Relaxed structures from a DFT study of Rh on Si's site in SiC (F-43m)

They can include metastable forms and reference structures, such as a clean host or a free molecule. Learned potentials proposed many of the starting structures, and made any amorphous part.

A periodic cell (C128RhSi127, net moment 1 μB), relaxed in DD-r2SCAN (15.3% exact exchange):
256
Lattice="-8.6887 8.6887 8.6887 8.6887 -8.6887 8.6887 8.6887 8.6887 -8.6887" pbc="T T T"
Si 4.344 4.345 -4.344
Si 8.69 4.34 -4.341
Si 6.517 6.517 -4.346
Si 4.34 8.69 -4.341
C 3.259 3.26 -3.257
C 7.603 3.257 -3.256
C 11.942 3.261 -3.259
C 5.431 5.431 -3.259
C 9.773 5.431 -3.259
C 3.256 7.603 -3.256
C 7.603 7.603 -3.262
C 5.431 9.774 -3.259
C 3.261 11.942 -3.259
Si 4.349 2.174 -2.174
Si 8.688 2.172 -2.17
Si 13.027 2.18 -2.17
Si 6.518 4.346 -2.173
Si 10.858 4.347 -2.171
Si 2.173 4.35 -2.174
Si 4.345 6.518 -2.173
Si 8.688 6.518 -2.174
Si 2.171 8.689 -2.171
Si 6.518 8.688 -2.174
Si 4.347 10.858 -2.171
Si 2.18 13.027 -2.171
C 3.265 1.087 -1.088
C 7.602 1.086 -1.085
C 11.944 1.088 -1.086
C 5.432 3.26 -1.086
C 9.773 3.26 -1.085
C 3.26 5.433 -1.086
C 7.603 5.432 -1.086
C 1.086 7.603 -1.085
C 5.432 7.603 -1.086
C 3.259 9.774 -1.085
C 1.087 11.945 -1.086
C 1.188 16.187 -1.135
Si 4.347 -0.003 0.001
Si 8.688 0 0
Si 13.029 0.003 0.001
Si 2.189 2.19 -0.015
Si 6.517 2.173 0.001
Si 10.859 2.174 0.001
Si 8.688 4.346 0.001
Si 4.349 4.35 -0.001
Si 2.172 6.518 0.001
Si 6.518 6.519 0.001
Si -0.001 8.689 0
Si 4.346 8.688 0.001
Si 2.173 10.859 0.001
Si 0.002 13.029 0.001
C 7.602 -1.086 1.085
C 11.945 -1.086 1.086
C 1.138 1.141 1.135
C 5.431 1.086 1.086
C 9.774 1.086 1.085
C 14.105 1.096 1.087
C 3.266 3.266 1.088
C 7.602 3.259 1.087
C 11.94 3.263 1.087
C 1.086 5.432 1.086
C 5.433 5.433 1.087
C 9.772 5.433 1.088
C -1.086 7.603 1.085
C 3.259 7.603 1.087
C 7.603 7.603 1.089
C 1.085 9.774 1.085
C 5.433 9.772 1.088
C -1.087 11.946 1.086
C 3.263 11.941 1.087
C 1.095 14.105 1.088
Si 8.688 -2.171 2.171
Si 13.03 -2.171 2.173
Si 2.187 -0.016 2.175
Si 6.517 -0.001 2.172
Si 10.859 0.001 2.172
Si 15.189 0.016 2.175
Si -0.017 2.189 2.175
Si 4.346 2.171 2.173
Si 8.688 2.171 2.171
Si 13.024 2.177 2.175
Si 2.171 4.347 2.173
Si 6.516 4.345 2.174
Si 10.857 4.346 2.173
Si -0.001 6.517 2.172
Si 4.345 6.517 2.174
Si 8.687 6.518 2.176
Si -2.171 8.689 2.171
Si 2.17 8.688 2.171
Si 6.517 8.688 2.176
Si 0 10.86 2.172
Si 4.345 10.858 2.173
Si -2.172 13.03 2.173
Si 2.177 13.024 2.175
Si 0.016 15.188 2.175
C 3.259 -3.26 3.259
C 7.603 -3.255 3.256
C 11.946 -3.258 3.259
C 1.088 -1.089 3.256
C 5.433 -1.086 3.26
C 9.774 -1.085 3.258
C 14.112 -1.086 3.263
C -1.09 1.089 3.256
C 3.264 1.086 3.263
C 7.602 1.085 3.258
C 11.943 1.087 3.26
C 1.085 3.266 3.263
C 5.43 3.258 3.259
C 9.773 3.255 3.256
C -1.087 5.434 3.26
C 3.258 5.431 3.259
C 7.601 5.431 3.261
C -3.255 7.604 3.256
C 1.085 7.603 3.258
C 5.43 7.602 3.261
C -1.086 9.775 3.258
C 3.254 9.774 3.256
C -3.259 11.946 3.259
C 1.086 11.944 3.26
C -1.086 14.112 3.263
Si 4.343 -4.344 4.345
Si 8.688 -4.338 4.34
Si 2.174 -2.174 4.345
Si 6.517 -2.171 4.345
Si 10.86 -2.17 4.344
Si -0.001 0 4.339
Si 4.348 -0.001 4.347
Si 8.688 0 4.345
Si -2.175 2.174 4.345
Si 2.171 2.172 4.343
Si 6.516 2.17 4.344
Si 10.859 2.171 4.345
Si -4.345 4.344 4.345
Si -0.002 4.349 4.348
Si 4.343 4.344 4.344
Si 8.688 4.338 4.34
Si -2.172 6.518 4.345
Si 2.17 6.517 4.344
Si 6.516 6.517 4.349
Si -4.338 8.689 4.34
Si -0.001 8.689 4.345
Si 4.337 8.689 4.34
Si -2.171 10.861 4.344
Si 2.17 10.86 4.345
C 7.596 -5.416 5.42
C 5.427 -3.254 5.429
C 9.775 -3.255 5.429
C 3.257 -1.085 5.43
C 7.602 -1.085 5.432
C 1.085 1.085 5.427
C 5.431 1.086 5.432
C 9.774 1.086 5.432
C -1.086 3.258 5.43
C 3.257 3.257 5.43
C 7.602 3.255 5.429
C -3.254 5.428 5.429
C 1.085 5.432 5.433
C 5.428 5.429 5.432
C 9.78 5.415 5.419
C -5.416 7.596 5.42
C -1.086 7.603 5.432
C 3.255 7.602 5.43
C 7.603 7.603 5.442
C -3.256 9.775 5.43
C 1.085 9.774 5.432
C 5.415 9.781 5.42
Si 8.683 -6.494 6.509
Si 6.508 -4.338 6.518
Si 4.341 -2.169 6.517
Si 8.688 -2.171 6.517
Si 2.17 0 6.515
Si 6.516 0 6.518
Si 0 2.171 6.515
Si 4.342 2.17 6.516
Si 8.688 2.171 6.517
Si -2.17 4.341 6.517
Si 2.17 4.343 6.516
Si 6.514 4.339 6.514
Si -4.339 6.508 6.518
Si -0.001 6.517 6.518
Si 4.338 6.515 6.514
Si 8.693 6.494 6.509
Si -6.495 8.683 6.509
Si -2.172 8.688 6.517
Si 2.171 8.689 6.517
Si 6.494 8.694 6.509
C 7.499 -7.498 7.554
C 5.402 -5.403 7.604
C 9.775 -5.422 7.6
C 7.6 -3.256 7.602
C 3.247 -3.248 7.603
C 1.083 -1.083 7.602
C 5.428 -1.085 7.603
C -1.084 1.083 7.602
C 3.256 1.086 7.602
C 7.602 1.086 7.604
C -3.248 3.248 7.603
C 1.085 3.256 7.602
C 5.428 3.256 7.602
C -5.403 5.403 7.604
C -1.086 5.429 7.603
C 3.255 5.428 7.602
C 7.601 5.422 7.6
C -3.257 7.601 7.602
C 1.085 7.603 7.604
C 5.422 7.602 7.6
Si 6.485 -6.485 8.697
Si 4.329 -4.329 8.69
Si 8.685 -4.34 8.69
Si 2.166 -2.166 8.69
Si 6.514 -2.171 8.689
Si -0.001 0 8.69
Si 4.342 0 8.69
Si -2.167 2.167 8.69
Si 2.169 2.17 8.689
Si 6.515 2.171 8.689
Si -4.33 4.329 8.69
Si 0 4.343 8.69
Si 4.338 4.339 8.687
Si -6.486 6.485 8.697
Si -2.171 6.515 8.689
Si 2.171 6.516 8.689
Si 6.499 6.498 8.674
C 7.592 -5.416 9.776
C 5.425 -3.252 9.776
C 3.255 -1.083 9.777
C 1.085 1.085 9.777
C 5.429 1.086 9.776
C -1.084 3.255 9.777
C 3.255 3.256 9.776
C -3.253 5.426 9.776
C 1.086 5.429 9.776
C 5.422 5.422 9.777
C 7.549 7.548 9.824
C -5.418 7.593 9.776
Si 6.511 -4.335 10.864
Si 4.342 -2.169 10.862
Si 2.17 0.001 10.865
Si 0 2.171 10.865
Si 4.343 2.172 10.862
Si -2.17 4.343 10.862
Si 2.171 4.343 10.862
Si -4.337 6.512 10.864
C 5.428 -5.429 11.947
C 3.258 -3.259 11.946
C 3.257 1.087 11.95
C -3.26 3.259 11.946
C 1.086 3.258 11.95
C 1.085 -1.085 11.952
C -1.086 1.085 11.952
Si 2.174 -2.175 13.032
Si -0.001 0 13.042
Si -2.175 2.175 13.032
Si 2.171 2.172 13.038
C 1.085 1.086 14.13
Rh 0 0 17.348

A periodic cell (C128RhSi127, charge -1, net moment 2 μB), relaxed in DD-r2SCAN (15.3% exact exchange):
256
Lattice="-8.6887 8.6887 8.6887 8.6887 -8.6887 8.6887 8.6887 8.6887 -8.6887" pbc="T T T"
C 7.552 7.497 -7.495
Si 8.693 6.493 -6.492
Si 6.529 8.682 -6.504
C 7.604 5.402 -5.402
C 11.943 5.429 -5.429
C 5.42 7.6 -5.416
C 9.774 7.596 -5.414
Si 4.342 4.343 -4.342
Si 8.687 4.33 -4.33
Si 6.517 6.51 -4.342
Si 10.859 6.515 -4.339
Si 4.342 8.687 -4.34
C 11.946 3.258 -3.258
C 5.427 5.427 -3.253
C 9.775 5.425 -3.251
C 3.255 7.604 -3.254
C 7.601 7.601 -3.255
C 5.428 9.775 -3.254
C 7.601 3.247 -3.246
Si 4.331 2.168 -2.168
Si 8.688 2.166 -2.165
Si 13.037 2.174 -2.173
Si 6.512 4.339 -2.169
Si 10.861 4.343 -2.169
Si 4.343 6.517 -2.171
Si 8.687 6.514 -2.172
Si 2.17 8.688 -2.171
Si 6.516 8.688 -2.172
Si 4.343 10.86 -2.171
C 3.24 1.085 -1.085
C 7.599 1.083 -1.082
C 11.954 1.085 -1.084
C 5.424 3.256 -1.085
C 9.776 3.254 -1.083
C 3.258 5.434 -1.086
C 7.601 5.428 -1.085
C 5.43 7.603 -1.085
C 9.772 7.603 -1.085
C 3.256 9.774 -1.085
C 5.432 11.943 -1.084
C 3.266 14.105 -1.088
Rh -0.001 0 0.001
Si 4.324 0 0.001
Si 8.687 0 0.001
Si 13.051 0 0.001
Si 2.157 2.184 0.007
Si 6.508 2.169 0.001
Si 10.866 2.169 0
Si -0.001 4.345 0.001
Si 4.344 4.348 0.002
Si 8.687 4.341 0.001
Si 2.17 6.516 0.001
Si 6.517 6.517 0.001
Si 10.858 6.517 0
Si -0.001 8.689 0.001
Si 4.343 8.689 0.001
Si 2.17 10.861 0
Si -0.001 13.032 0.001
Si 4.344 13.029 -0.001
Si 2.157 15.193 -0.007
C 3.24 -1.086 1.086
C 7.599 -1.083 1.083
C 11.954 -1.085 1.085
C 5.421 1.085 1.085
C 9.776 1.083 1.083
C 14.135 1.086 1.086
C -1.088 3.274 1.093
C 3.266 3.272 1.089
C 7.599 3.254 1.084
C 11.95 3.256 1.086
C 1.085 5.433 1.089
C 5.431 5.434 1.085
C 9.774 5.428 1.086
C -1.086 7.603 1.087
C 3.256 7.603 1.086
C 7.603 7.602 1.086
C 1.083 9.774 1.087
C 5.43 9.774 1.086
C -1.088 11.944 1.089
C 3.258 11.943 1.087
C 1.086 14.103 1.093
C 1.134 1.192 1.193
Si 4.331 -2.168 2.169
Si 8.688 -2.166 2.167
Si 13.037 -2.173 2.174
Si 2.157 0.006 2.185
Si 6.509 0 2.17
Si 10.866 0 2.17
Si -0.007 2.196 2.196
Si 4.338 2.173 2.174
Si 8.687 2.166 2.167
Si 13.044 2.168 2.169
Si -2.173 4.349 2.174
Si 2.169 4.346 2.179
Si 6.513 4.343 2.17
Si 10.862 4.339 2.17
Si -0.001 6.517 2.175
Si 4.343 6.517 2.172
Si 8.688 6.514 2.173
Si -2.172 8.688 2.172
Si 2.17 8.689 2.172
Si 6.516 8.689 2.173
Si -0.002 10.861 2.175
Si 4.343 10.86 2.172
Si -2.172 13.031 2.179
Si 2.17 13.028 2.174
C 7.601 -3.247 3.247
C 9.774 3.247 3.247
C 11.946 -3.258 3.259
C 5.424 -1.085 3.256
C 9.776 -1.084 3.255
C -1.088 1.093 3.275
C 3.266 1.088 3.273
C 7.599 1.084 3.255
C 11.951 1.085 3.256
C -3.257 3.26 3.26
C 1.082 3.286 3.287
C 5.429 3.258 3.259
C -1.088 5.437 3.264
C 3.259 5.435 3.262
C 7.6 5.425 3.253
C 11.947 5.427 3.254
C 1.085 7.604 3.262
C 5.428 7.602 3.255
C 9.774 7.601 3.256
C -1.088 9.774 3.262
C 3.255 9.773 3.255
C -3.261 11.943 3.262
C 1.086 11.941 3.264
Si 4.342 -4.343 4.344
Si 8.687 -4.33 4.331
Si 6.512 -2.169 4.34
Si 10.861 -2.17 4.343
Si -0.001 0 4.346
Si 4.344 0.002 4.349
Si 8.687 0 4.341
Si 2.169 2.178 4.347
Si 6.513 2.17 4.343
Si 10.862 2.169 4.34
Si -4.345 4.343 4.344
Si 4.344 4.346 4.346
Si 8.688 4.33 4.331
Si -2.175 6.519 4.346
Si 2.174 6.519 4.35
Si 6.516 6.516 4.34
Si 10.858 6.51 4.343
Si -0.001 8.689 4.348
Si 4.342 8.69 4.341
Si -2.176 10.858 4.35
Si 2.173 10.859 4.347
Si -2.173 2.173 4.35
Si -0.001 4.358 4.359
C 7.604 -5.402 5.403
C 11.943 -5.429 5.43
C 5.427 -3.254 5.428
C 9.775 -3.252 5.426
C 3.258 -1.086 5.435
C 7.601 -1.085 5.428
C 1.085 1.088 5.434
C 5.432 1.085 5.434
C 9.774 1.085 5.428
C -1.088 3.263 5.437
C 3.259 3.261 5.435
C 7.6 3.252 5.426
C 11.947 3.254 5.428
C -3.26 5.43 5.431
C 1.085 5.442 5.442
C 5.432 5.429 5.43
C 9.771 5.402 5.403
C -1.09 7.605 5.435
C 3.262 7.603 5.433
C 7.601 7.596 5.415
C -3.264 9.774 5.433
C 1.087 9.772 5.435
C 5.42 9.777 5.417
Si 8.692 -6.493 6.493
Si 6.517 -4.342 6.511
Si 10.859 -4.339 6.516
Si 4.343 -2.171 6.517
Si 8.687 -2.172 6.515
Si 2.17 0 6.517
Si 6.517 0 6.518
Si -0.001 2.174 6.517
Si 4.343 2.172 6.518
Si 8.688 2.172 6.515
Si -2.175 4.346 6.519
Si 2.174 4.349 6.52
Si 6.516 4.339 6.516
Si 10.858 4.342 6.511
Si -4.351 6.515 6.516
Si -0.001 6.523 6.523
Si 4.355 6.52 6.521
Si 8.683 6.493 6.493
Si -2.18 8.688 6.52
Si 2.178 8.689 6.52
Si 6.529 8.696 6.505
C 7.551 -7.495 7.497
C 9.824 7.495 7.497
C 5.42 -5.416 7.601
C 9.774 -5.415 7.596
C 3.254 -3.255 7.604
C 7.601 -3.255 7.601
C 5.43 -1.086 7.604
C 9.772 -1.086 7.603
C -1.086 1.086 7.604
C 3.256 1.085 7.604
C 7.603 1.086 7.603
C 1.085 3.261 7.604
C 5.428 3.254 7.603
C 9.774 3.255 7.601
C -1.09 5.434 7.606
C 3.262 5.433 7.604
C 7.601 5.415 7.596
C -3.268 7.604 7.604
C 1.087 7.606 7.606
C 5.447 7.603 7.604
Si 6.529 -6.504 8.682
Si 4.342 -4.34 8.688
Si 6.516 -2.173 8.689
Si -0.001 0 8.689
Si 4.343 0 8.689
Si -2.172 2.171 8.689
Si 2.17 2.172 8.689
Si 6.516 2.173 8.689
Si -0.001 4.348 8.689
Si 4.342 4.341 8.691
Si -2.18 6.52 8.689
Si 2.178 6.52 8.689
Si 6.529 6.504 8.696
C 5.428 -3.254 9.776
C 3.256 -1.085 9.775
C 1.084 1.086 9.775
C 5.43 1.086 9.775
C -1.088 3.261 9.774
C 3.255 3.255 9.774
C -3.264 5.433 9.775
C 1.087 5.434 9.773
C 5.421 5.417 9.778
Si 4.343 -2.172 10.861
Si 2.17 0 10.862
Si -0.002 2.174 10.861
Si 4.343 2.171 10.861
Si -2.176 4.349 10.859
Si 2.173 4.346 10.859
C 5.432 -1.085 11.944
C -1.088 1.088 11.945
C 3.258 1.086 11.944
C -3.261 3.261 11.943
C 1.086 3.263 11.941
Si -0.001 0 13.032
Si 4.344 -0.002 13.03
Si -2.172 2.178 13.031
Si 2.17 2.173 13.029
C 3.266 -1.089 14.105
C 1.086 1.093 14.104
Si 2.157 -0.007 15.193

A periodic cell (C128RhSi127, charge +1), relaxed in r2SCAN:
256
Lattice="-8.7134 8.7134 8.7134 8.7134 -8.7134 8.7134 8.7134 8.7134 -8.7134" pbc="T T T"
C 7.623 7.625 -7.623
Si 8.71 6.535 -6.535
Si 6.534 8.713 -6.535
C 7.623 5.447 -5.446
C 5.445 7.625 -5.446
C 5.445 11.98 -5.446
Si 4.358 4.355 -4.356
Si 8.712 4.358 -4.359
Si 6.535 6.537 -4.358
Si 10.885 6.535 -4.356
Si 4.357 8.713 -4.356
Si 8.71 8.714 -4.356
Si 6.533 10.89 -4.358
C 3.267 3.267 -3.267
C 7.624 3.269 -3.269
C 11.98 3.267 -3.267
C 5.445 5.448 -3.269
C 9.801 5.446 -3.267
C 3.269 7.624 -3.265
C 7.623 7.625 -3.268
C 5.445 9.802 -3.268
C 3.267 11.981 -3.267
Si 13.072 2.178 -2.179
Si 2.179 4.355 -2.176
Si 6.538 4.364 -2.185
Si 10.893 4.359 -2.18
Si 4.358 6.535 -2.177
Si 8.712 6.538 -2.179
Si 2.184 8.709 -2.171
Si 6.534 8.713 -2.178
Si 4.356 10.889 -2.179
C 11.982 1.09 -1.091
C 16.337 1.089 -1.088
C 1.088 3.267 -1.088
C 5.442 3.275 -1.096
C 9.803 3.269 -1.091
C 14.158 3.266 -1.087
C 3.267 5.446 -1.088
C 7.624 5.448 -1.091
C 1.09 7.624 -1.086
C 5.445 7.624 -1.088
C 9.8 7.625 -1.087
C 3.268 9.802 -1.087
C 7.622 9.803 -1.088
C 1.088 11.981 -1.088
C 5.444 11.979 -1.091
C 3.265 14.157 -1.091
Si 13.071 0.001 0
Si 17.424 -0.001 0
Si 2.172 2.179 0
Si 6.555 2.203 -0.024
Si 10.9 2.184 -0.006
Si 15.248 2.177 0.002
Si -0.001 4.355 0.003
Si 4.355 4.362 0
Si 8.718 4.366 -0.006
Si 2.179 6.535 0.003
Si 6.535 6.537 0
Si -0.001 8.713 0.002
Si 4.357 8.713 0.002
Si 8.711 8.714 0.002
Si 2.176 10.889 0
Si 6.533 10.89 0
Si 4.35 13.061 -0.006
Si 2.168 15.242 -0.006
C 5.391 1.143 1.036
C 11.98 -1.089 1.09
C 1.088 1.089 1.09
C 9.808 1.093 1.086
C 14.158 1.089 1.09
C -1.09 3.267 1.09
C 3.259 3.275 1.087
C 7.626 3.274 1.086
C 11.982 3.269 1.089
C 1.086 5.448 1.09
C 5.445 5.446 1.09
C 9.803 5.448 1.089
C -1.091 7.625 1.089
C 3.267 7.624 1.09
C 7.623 7.624 1.09
C 1.087 9.802 1.09
C 5.445 9.803 1.09
C -1.091 11.98 1.09
C 3.265 11.979 1.089
C 1.086 14.158 1.089
Si 13.071 -2.179 2.18
Si 2.171 0 2.179
Rh 6.534 0 2.179
Si 10.897 0 2.179
Si -0.003 2.179 2.18
Si 4.331 2.203 2.2
Si 8.737 2.203 2.158
Si 13.071 2.179 2.178
Si -2.18 4.357 2.179
Si 2.17 4.364 2.183
Si 6.534 4.363 2.179
Si 10.898 4.364 2.175
Si -0.003 6.537 2.18
Si 4.355 6.537 2.18
Si 8.713 6.537 2.178
Si -2.179 8.713 2.179
Si 2.177 8.713 2.179
Si 6.534 8.713 2.179
Si -0.003 10.89 2.178
Si 4.355 10.89 2.178
Si -2.179 13.07 2.179
Si 2.17 13.063 2.175
C 11.982 -3.269 3.269
C 1.088 -1.089 3.268
C 5.391 -1.143 3.322
C 9.808 -1.093 3.271
C -1.09 1.089 3.268
C 3.26 1.093 3.271
C 7.677 1.143 3.322
C 11.98 1.089 3.268
C 1.086 3.269 3.269
C 5.441 3.274 3.271
C 9.809 3.275 3.271
C -1.091 5.447 3.268
C 3.265 5.448 3.269
C 7.623 5.446 3.268
C -3.268 7.625 3.268
C 1.087 7.625 3.268
C 5.445 7.624 3.268
C 9.801 7.624 3.267
C -1.091 9.802 3.268
C 3.267 9.803 3.267
C -3.268 11.98 3.268
C 1.086 11.979 3.268
C 3.259 14.152 3.271
Si 6.555 -2.203 4.382
Si 10.9 -2.184 4.363
Si 4.331 0.021 4.382
Si 8.737 -0.021 4.382
Si 2.168 2.184 4.363
Si 6.513 2.203 4.382
Si 10.896 2.179 4.357
Si -0.004 4.358 4.357
Si 4.35 4.366 4.363
Si 8.713 4.362 4.357
Si 13.069 4.355 4.355
Si -2.18 6.535 4.355
Si 2.176 6.538 4.357
Si 6.533 6.537 4.358
Si 10.889 6.535 4.355
Si -0.001 8.714 4.355
Si 4.357 8.714 4.356
Si 8.711 8.713 4.356
Si -2.179 10.892 4.355
Si 2.179 10.892 4.355
Si 6.535 10.89 4.357
Si 4.355 13.065 4.357
C 7.624 -5.448 5.448
C 9.803 -3.269 5.448
C 1.086 1.09 5.448
C -1.091 3.266 5.445
C 3.265 3.269 5.448
C -3.269 5.444 5.444
C 1.088 5.446 5.446
C 5.444 5.448 5.448
C 9.801 5.446 5.446
C -1.091 7.624 5.446
C 3.268 7.625 5.445
C 7.622 7.624 5.446
C -3.268 9.802 5.446
C 1.09 9.803 5.444
C 5.445 9.803 5.446
C 5.442 -3.275 5.454
C 3.259 -1.092 5.454
C 7.626 -1.093 5.453
C 5.441 1.093 5.453
C 9.809 1.092 5.454
C 7.626 3.275 5.454
Si 8.712 -6.538 6.537
Si 6.538 -4.364 6.542
Si 4.355 -2.179 6.541
Si 8.718 -2.184 6.545
Si 2.17 0.004 6.542
Si 6.534 0 6.542
Si -0.004 2.178 6.537
Si 4.35 2.184 6.545
Si 8.713 2.179 6.541
Si -2.183 4.35 6.529
Si 2.175 4.359 6.538
Si 6.53 4.364 6.542
Si 10.889 4.355 6.533
Si -4.364 6.529 6.526
Si -0.001 6.535 6.53
Si 4.356 6.538 6.537
Si 8.71 6.535 6.534
Si -2.179 8.713 6.529
Si 2.184 8.717 6.529
Si 6.534 8.713 6.536
Si -4.358 10.892 6.53
Si 0.005 10.898 6.526
C 3.267 -3.267 7.625
C 7.624 -3.269 7.627
C 5.445 -1.089 7.625
C 3.265 1.09 7.627
C 7.623 1.089 7.625
C 1.088 3.267 7.625
C 5.444 3.269 7.627
C -1.087 5.438 7.617
C 3.267 5.446 7.625
C 7.623 5.448 7.626
C -3.272 7.621 7.618
C 1.095 7.621 7.617
C 5.445 7.625 7.625
C 9.799 7.624 7.623
C -5.454 9.806 7.617
C -1.087 9.806 7.618
Si 4.358 -4.355 8.714
Si 2.179 -2.176 8.714
Si 6.535 -2.179 8.716
Si 4.355 0.001 8.716
Si 2.176 2.178 8.716
Si 6.533 2.179 8.716
Si -0.001 4.351 8.714
Si 4.356 4.358 8.716
Si 8.71 4.355 8.714
Si -2.2 6.51 8.689
Si 2.183 6.535 8.714
Si 6.533 6.537 8.715
Si -4.382 8.692 8.689
Si 0.023 8.734 8.689
C -1.037 7.571 9.749
C 5.445 -3.267 9.803
C 3.267 -1.088 9.803
C 1.087 1.089 9.804
C 5.445 1.089 9.803
C -1.091 3.268 9.803
C 3.268 3.266 9.803
C -3.272 5.439 9.8
C 1.095 5.438 9.8
C 5.445 5.446 9.804
C -5.454 7.621 9.8
Si 4.357 -2.177 10.891
Si 2.177 0 10.892
Si -0.001 2.176 10.893
Si 4.357 2.177 10.893
Si 2.184 4.35 10.896
Si -2.179 4.351 10.892
Si -4.382 6.511 10.871
Si 0.023 6.511 10.913
C 3.268 -3.266 11.981
C -1.091 1.089 11.981
C 3.267 1.088 11.981
C -3.268 3.268 11.981
C 1.09 3.265 11.982
C -1.087 5.439 11.985
Si 4.355 -0.001 13.069
Si 2.179 2.176 13.071
Si 0.005 4.347 13.077
C 3.265 -1.09 14.157
C 1.086 1.089 14.158
Si 2.17 -0.004 15.242
